Relaxed structures from a DFT study of interstitial O in amorphous In-Ga-Zn oxide (In:Ga:Zn = 2:3:1)

They can include metastable forms and reference structures, such as a clean host or a free molecule. Learned potentials proposed many of the starting structures, and made any amorphous part.

A periodic cell (Ga36In24O103Zn12, charge -2), relaxed in HSE06:
175
Lattice="12.9819 0 0 0 12.9819 0 0 0 12.9819" pbc="T T T"
O 10.575 10.723 0.022
O 0.191 9.301 0.137
Ga 8.608 4.907 0.341
Ga 2.868 2.938 0.708
O 1.649 6.823 0.654
O 3.702 9.014 0.744
O 7.141 3.86 0.798
O 7.082 10.856 0.85
Ga 8.898 10.599 0.864
Ga 0.41 5.533 1.108
Ga 3.247 5.649 1.089
O 6.591 7.881 1.052
In 1.108 0.522 1.196
O 12.957 2.353 1.214
O 4.343 3.979 1.228
O 11.827 7.258 1.154
Zn 1.782 8.677 1.159
O 1.833 11.413 1.204
In 6.887 12.91 1.233
O 10.061 4.298 1.309
O 1.876 4.373 1.343
O 9.328 8.853 1.401
In 11.446 9.29 1.565
In 3.928 10.973 1.646
O 10.345 1.176 1.842
Ga 4.973 8.181 1.835
O 4.98 12.699 2.061
O 2.75 1.64 2.232
Ga 5.893 3.889 2.163
Ga 8.003 7.92 2.241
Ga 9.792 2.858 2.395
O 4.036 6.71 2.399
O 8.509 6.154 2.463
In 10.681 6.201 2.543
O 9.568 11.224 2.562
O 12.523 5.075 2.66
Ga 12.717 3.232 2.76
O 7.96 0.465 2.979
O 1.453 8.984 2.987
O 5.027 9.58 2.988
Ga 4.335 1.083 3.062
O 5.742 2.282 3.121
O 12.299 10.442 3.081
Ga 9.742 12.939 3.061
Ga 1.224 10.891 3.155
O 0.717 12.934 3.235
O 8.292 3.2 3.433
O 6.118 5.117 3.484
O 3.031 11.192 3.639
O 11.116 3.03 3.741
O 11.053 7.967 3.771
O 7.954 8.786 3.868
Ga 7.945 4.985 4.029
Zn 1.576 7.428 4.036
Ga 7.197 1.679 4.134
O 0.924 2.845 4.097
Ga 1.743 1.187 4.221
Zn 9.315 10.158 4.158
O 2.226 5.645 4.294
In 4.301 6.203 4.409
Ga 3.99 9.851 4.532
O 9.789 5.521 4.571
O 10.636 0.121 4.677
O 3.515 1.184 4.708
Ga 12.268 9.316 4.667
Zn 12.435 12.438 4.772
O 6.047 0.241 4.907
O 3.331 8.151 5.006
Ga 10.993 4.267 5.138
Ga 1.273 4.353 5.124
O 6.002 7.205 5.305
O 0.569 10.882 5.254
Zn 10.016 7.489 5.362
O 0.363 8.024 5.545
Ga 7.038 8.697 5.467
O 10.731 9.931 5.508
O 12.585 5.042 5.595
O 5.713 10.086 5.612
O 8.305 11.018 5.731
O 1.014 0.463 5.834
O 7.948 1.895 5.845
Ga 6.685 11.757 5.797
O 7.395 4.654 5.877
In 9.903 1.326 6.186
O 4.441 5.201 6.255
O 3.127 10.517 6.292
In 4.731 0.93 6.419
Ga 6.167 5.85 6.522
O 8.438 8.031 6.494
Ga 1.773 11.825 6.471
O 10.5 3.258 6.579
O 1.961 3.552 6.608
In 2.12 8.569 6.695
Ga 7.333 3.177 7.067
In 9.922 10.929 7.128
In 12.691 6.483 7.179
O 10.825 7.237 7.176
O 5.81 12.21 7.396
O 3.067 0.323 7.481
O 5.615 2.477 7.453
In 1.469 1.793 7.606
O 1.754 6.532 7.563
O 9.564 12.951 7.637
In 4.744 10.252 7.664
O 12.381 1.622 7.783
In 3.097 4.943 7.794
Ga 9.353 7.844 8.107
O 11.724 11.468 8.053
Ga 11.524 3.243 8.161
O 6.215 6.154 8.259
O 3.656 8.5 8.271
O 0.685 8.817 8.288
O 1.434 11.556 8.297
O 6.408 9.25 8.408
O 12.476 4.751 8.495
O 8.042 3.677 8.617
O 9.495 9.629 8.803
Ga 0.051 10.449 8.821
In 11.143 0.293 9.004
O 2.993 3.312 9.063
Zn 4.831 2.611 9.239
O 10.484 2.289 9.321
Ga 2.667 12.594 9.326
Zn 5.752 12.553 9.337
In 5.357 7.682 9.383
O 4.125 11.296 9.386
O 8.873 6.779 9.501
In 2.03 7.626 9.523
Zn 7.665 9.926 9.635
O 1.629 1.124 9.651
O 3.634 6.096 9.694
In 7.35 5.216 9.752
O 4.537 0.869 10.102
Ga 12.599 4.945 10.429
O 7.116 11.756 10.42
O 0.521 6.579 10.471
Ga 2.002 2.676 10.61
O 5.598 3.894 10.573
O 10.727 4.843 10.612
O 12.456 10.463 10.557
O 10.154 12.341 10.666
O 8.095 1.661 10.796
Ga 9.623 2.978 10.769
O 0.293 3.274 10.82
O 6.362 6.664 10.917
Ga 9.943 6.469 10.99
In 10.401 9.999 10.989
Ga 3.679 10.416 11.006
Ga 4.162 4.995 11.119
O 10.995 7.969 11.127
O 2.472 8.954 11.098
O 5.164 9.176 11.076
O 2.358 11.828 11.125
Ga 8.406 12.892 11.078
O 8.349 4.16 11.498
O 8.232 9.469 11.472
O 3.06 3.655 11.789
In 6.749 2.791 11.954
Zn 6.423 10.459 12.041
In 4.092 0.354 12.078
O 10.629 2.195 12.127
Zn 7.405 7.722 12.149
Zn 3.915 7.971 12.074
In 12.724 7.46 12.185
In 0.695 11.067 12.161
O 12.505 5.175 12.538
O 4.122 6.168 12.527
O 8.926 6.523 12.55
O 4.591 11.374 12.475
O 2.417 1.403 12.649
Zn 12.219 3.179 12.555
O 12.693 12.755 12.837
In 10.72 0.246 12.851
O 5.846 1.204 12.878
O 8.649 12.745 12.94

A periodic cell (Ga36In24O102Zn12), relaxed in r2SCAN:
174
Lattice="12.9819 0 0 0 12.9819 0 0 0 12.9819" pbc="T T T"
O 10.572 10.841 0.033
Ga 8.693 4.848 0.212
O 0.116 9.354 0.208
O 1.593 6.821 0.489
Ga 2.917 2.988 0.587
O 7.036 4.034 0.645
O 3.553 9 0.839
O 7.109 10.76 0.83
Ga 0.255 5.565 0.892
Ga 8.927 10.582 0.888
O 11.794 7.182 1.043
O 1.749 4.367 1.097
Ga 3.142 5.647 1.09
In 1.107 0.599 1.183
O 12.871 2.352 1.207
O 6.406 7.815 1.246
Zn 1.645 8.597 1.236
O 1.814 11.46 1.198
In 6.85 12.835 1.236
O 4.268 4.06 1.339
O 10.066 4.293 1.275
O 9.338 8.805 1.319
In 3.905 10.975 1.647
In 11.448 9.255 1.696
O 10.359 1.159 1.899
O 2.797 1.676 2.027
Ga 4.788 8.184 1.995
Ga 5.892 3.926 2.143
O 4.96 12.682 2.092
Ga 7.989 7.925 2.217
Ga 9.809 2.859 2.408
O 8.507 6.176 2.496
O 3.811 6.722 2.465
O 12.537 5.112 2.554
In 10.669 6.191 2.559
O 9.572 11.19 2.578
Ga 12.731 3.282 2.742
O 7.945 0.435 2.968
Ga 4.296 1.141 2.988
O 1.187 8.947 3.031
O 5.023 9.63 3.036
O 5.747 2.292 3.052
O 12.259 10.608 3.126
Ga 1.185 10.938 3.101
Ga 9.72 12.912 3.1
O 0.736 0.006 3.246
O 8.258 3.238 3.359
O 6.098 5.159 3.463
O 2.961 11.151 3.621
O 11.103 8.039 3.667
O 11.119 3.105 3.759
O 7.964 8.808 3.841
Ga 7.941 5.028 4.014
Zn 1.546 7.382 4.032
Ga 7.188 1.682 4.093
O 0.929 2.875 4.085
Zn 9.316 10.167 4.195
Ga 1.682 1.199 4.332
O 2.187 5.62 4.337
In 4.27 6.143 4.433
O 3.484 1.223 4.646
O 9.814 5.597 4.582
Ga 3.973 9.881 4.567
O 10.643 0.093 4.697
Ga 12.346 9.356 4.676
Zn 12.425 12.389 4.737
O 6.037 0.252 4.881
O 3.303 8.151 4.962
Ga 10.977 4.326 5.187
Ga 1.231 4.353 5.188
O 5.971 7.199 5.295
O 0.556 10.869 5.327
Zn 10.048 7.599 5.354
Ga 7.018 8.68 5.425
O 10.738 9.833 5.535
O 0.341 7.989 5.571
O 5.752 10.103 5.617
O 12.569 5.042 5.74
O 8.377 11.137 5.696
O 7.983 1.895 5.782
Ga 6.72 11.789 5.787
O 0.981 0.454 5.904
O 7.416 4.662 5.853
In 9.946 1.365 6.169
O 4.462 5.189 6.297
O 3.154 10.513 6.279
In 4.729 0.936 6.376
Ga 6.189 5.856 6.522
O 8.418 8.071 6.474
Ga 1.794 11.823 6.499
O 10.464 3.321 6.631
O 1.965 3.54 6.63
In 2.123 8.543 6.671
Ga 7.37 3.161 7.02
In 9.977 10.992 7.104
O 10.742 7.206 7.2
In 12.658 6.589 7.275
O 5.649 2.477 7.413
O 5.847 12.211 7.401
O 3.095 0.291 7.469
O 1.732 6.481 7.617
In 4.782 10.238 7.648
O 9.646 0.035 7.665
In 1.517 1.804 7.684
O 12.404 1.743 7.785
In 3.113 4.901 7.831
Ga 9.294 7.888 8.114
O 11.775 11.479 8.113
Ga 11.503 3.323 8.193
O 3.663 8.479 8.243
O 6.317 6.141 8.265
O 0.639 8.763 8.267
O 1.533 11.478 8.325
O 6.409 9.188 8.432
O 8.183 3.599 8.555
O 12.209 4.899 8.795
O 9.508 9.695 8.762
Ga 0.115 10.431 8.821
In 11.255 0.346 8.997
O 2.989 3.195 9.042
Zn 4.852 2.533 9.187
Zn 5.786 12.528 9.337
Ga 2.744 12.573 9.341
O 10.593 2.334 9.439
In 5.359 7.625 9.386
O 4.189 11.23 9.405
In 2.076 7.659 9.502
O 8.74 6.942 9.612
Zn 7.687 9.97 9.554
O 1.611 1.04 9.674
In 7.497 5.137 9.692
O 3.637 6.085 9.698
O 4.508 0.803 10.082
O 5.702 3.776 10.447
O 7.099 11.656 10.442
Ga 12.926 4.973 10.534
O 0.562 6.697 10.532
O 12.585 10.434 10.581
O 10.139 12.392 10.64
Ga 2.151 2.546 10.702
O 7.945 1.536 10.753
Ga 9.466 2.621 10.791
O 0.457 3.262 10.883
O 6.13 6.276 10.896
In 10.502 10.269 10.909
Ga 3.754 10.379 11.027
Ga 4.409 5.067 11.088
O 2.413 9.027 11.098
Ga 8.357 12.784 11.127
O 10.793 8.2 11.179
O 5.135 8.988 11.154
O 2.467 11.844 11.175
Ga 9.053 7.654 11.319
O 8.552 4.107 11.418
O 8.322 9.391 11.37
O 3.276 3.71 11.744
In 6.678 2.754 11.952
In 4.075 0.27 12.087
In 12.549 7.647 12.079
Zn 6.455 10.155 12.099
O 10.571 2.098 12.171
Zn 3.628 7.955 12.162
In 0.78 11.087 12.205
O 12.239 5.119 12.309
O 2.398 1.483 12.46
Zn 12.214 3.042 12.485
O 4.663 11.283 12.51
O 4.241 6.22 12.636
O 8.431 6.574 12.648
Zn 6.395 6.756 12.679
O 12.744 12.818 12.766
O 5.787 1.19 12.917
In 10.733 0.16 12.964
O 8.605 12.768 12.965
